Relaxed structures: Fm-3m Pt(111) on Fd-3m ZrW2(111)

4 cells of Pt(111) on 1 of ZrW2(111), with [01-1] along [10-1]; the film is strained by −3.4% and −3.4% in the plane and +4.6% along its normal. The learned potential PET-MAD placed the film on the substrate, for up to three pairs of terminations. DFT then relaxed up to 6 Å on each side of the interface, with the rest of the substrate held and the rest of the film rigid, and the same atoms of each slab alone.

The interface (Pt24W12Zr6), relaxed in r2SCAN+rVV10:
42
Lattice="5.3788 0 0 -2.6894 4.6582 0 0 0 40.32" pbc="T T F"
Zr 2.7 1.557 7.421
W 0.01 0.001 7.918
Zr 0.014 3.105 8.406
W 1.354 0.778 9.993
W 4.036 0.78 9.997
W 2.696 3.099 9.997
Zr 0.003 3.104 11.655
W 2.692 1.552 12.195
Zr 0 0 12.753
W 2.688 0.003 14.405
W 1.349 2.327 14.404
W 4.031 2.329 14.405
Zr -2.688 4.657 16.044
W 0.002 3.104 16.585
Zr 2.691 1.552 17.192
W 0.012 1.513 18.764
W -1.378 3.9 18.771
W 1.385 3.89 18.764
Pt 1.353 0.78 20.981
Pt 4.024 0.782 20.967
Pt 0.003 3.103 20.971
Pt 2.691 3.096 20.982
Pt -0.004 1.554 23.416
Pt 2.688 1.551 23.409
Pt -1.349 3.881 23.418
Pt 1.34 3.88 23.416
Pt 2.634 0.032 25.794
Pt 5.323 0.032 25.797
Pt 1.289 2.361 25.793
Pt 3.978 2.361 25.794
Pt 1.181 0.874 28.159
Pt 3.871 0.874 28.159
Pt -0.164 3.203 28.159
Pt 2.526 3.203 28.159
Pt -0.16 1.648 30.521
Pt 2.529 1.648 30.521
Pt -1.505 3.977 30.521
Pt 1.184 3.977 30.521
Pt 2.526 0.095 32.929
Pt 5.215 0.095 32.929
Pt 1.181 2.424 32.929
Pt 3.87 2.424 32.929

The strained slab of Fm-3m Pt(111) alone (Pt24), relaxed in r2SCAN+rVV10:
24
Lattice="5.3788 0 0 -2.6894 4.6582 0 0 0 25.6" pbc="T T F"
Pt 1.591 0.632 6.887
Pt 4.28 0.632 6.887
Pt 0.246 2.961 6.887
Pt 2.936 2.961 6.887
Pt 0.2 1.44 9.264
Pt 2.89 1.44 9.264
Pt -1.144 3.77 9.264
Pt 1.545 3.77 9.264
Pt -1.276 2.298 11.627
Pt 1.414 2.298 11.627
Pt -2.62 4.627 11.627
Pt 0.069 4.627 11.627
Pt 1.355 0.781 13.977
Pt 4.045 0.781 13.977
Pt 0.011 3.111 13.977
Pt 2.7 3.111 13.977
Pt 0.014 1.556 16.339
Pt 2.703 1.556 16.339
Pt -1.331 3.885 16.339
Pt 1.358 3.885 16.339
Pt 0.01 0.002 18.747
Pt 2.7 0.002 18.747
Pt -1.334 2.331 18.747
Pt 1.355 2.331 18.747

The interface (Pt24W12Zr6), relaxed in r2SCAN+rVV10:
42
Lattice="5.3788 0 0 -2.6894 4.6582 0 0 0 38.4" pbc="T T F"
W 1.327 0.755 6.511
W 4.061 0.757 6.513
W 2.691 3.127 6.512
Zr 0.003 3.102 7.978
W 2.693 1.551 8.614
Zr -2.688 4.655 9.139
W -1.342 2.329 10.795
W 1.347 2.329 10.796
W 0.002 4.655 10.794
Zr 0 0 12.45
W 0.004 3.104 13.002
Zr 2.692 1.552 13.549
W 0.008 1.553 15.195
W -1.333 3.877 15.195
W 1.35 3.877 15.195
Zr 2.7 1.549 16.893
W -2.675 4.653 17.358
Zr 0.014 3.099 17.865
Pt 4.031 0.781 19.446
Pt 1.371 0.79 19.451
Pt 2.707 3.085 19.452
Pt 0.007 3.114 20.41
Pt 2.753 1.546 22.105
Pt 1.428 3.889 22.441
Pt 0.061 1.52 22.451
Pt -1.311 3.892 22.508
Pt 2.616 0.089 24.798
Pt 5.298 0.078 24.796
Pt 1.273 2.402 24.806
Pt 3.948 2.396 24.8
Pt 1.096 0.953 27.171
Pt 3.785 0.953 27.171
Pt -0.249 3.282 27.171
Pt 2.44 3.282 27.171
Pt -0.246 1.727 29.533
Pt 2.443 1.727 29.533
Pt -1.591 4.056 29.533
Pt 1.099 4.056 29.533
Pt 2.44 0.173 31.942
Pt 5.13 0.173 31.942
Pt 1.095 2.502 31.942
Pt 3.785 2.502 31.942

The interface (Pt24W12Zr6), relaxed in r2SCAN+rVV10:
42
Lattice="5.3788 0 0 -2.6894 4.6582 0 0 0 40.32" pbc="T T F"
W 0.005 0.005 6.939
Zr 0.01 3.108 7.42
W 1.359 0.78 8.912
W 4.031 0.781 8.916
W 2.696 3.092 8.916
Zr 0.002 3.103 10.569
W 2.693 1.552 11.127
Zr -2.688 4.655 11.66
W 2.689 0 13.322
W -1.345 2.329 13.322
W 1.345 2.329 13.322
Zr -2.686 4.657 14.974
W 0 3.107 15.501
Zr 2.697 1.55 16.1
W 0.01 1.529 17.685
W -1.356 3.89 17.72
W 1.372 3.888 17.685
Zr 2.716 1.541 19.516
Pt 5.34 0.026 19.926
Pt 0.012 3.102 19.906
Pt 1.98 0.393 21.729
Pt 3.343 2.753 21.729
Pt 0.717 1.143 23.93
Pt 3.432 1.13 23.886
Pt -0.593 3.454 23.945
Pt 2.063 3.475 23.93
Pt -0.725 1.978 26.294
Pt 1.966 1.98 26.335
Pt -2.068 4.309 26.33
Pt 0.622 4.311 26.294
Pt 1.812 0.519 28.682
Pt 4.501 0.519 28.682
Pt 0.467 2.848 28.682
Pt 3.156 2.848 28.682
Pt 0.47 1.293 31.044
Pt 3.159 1.293 31.044
Pt -0.875 3.622 31.044
Pt 1.815 3.622 31.044
Pt -0.878 2.068 33.453
Pt 1.811 2.068 33.453
Pt -2.223 4.397 33.453
Pt 0.467 4.397 33.453
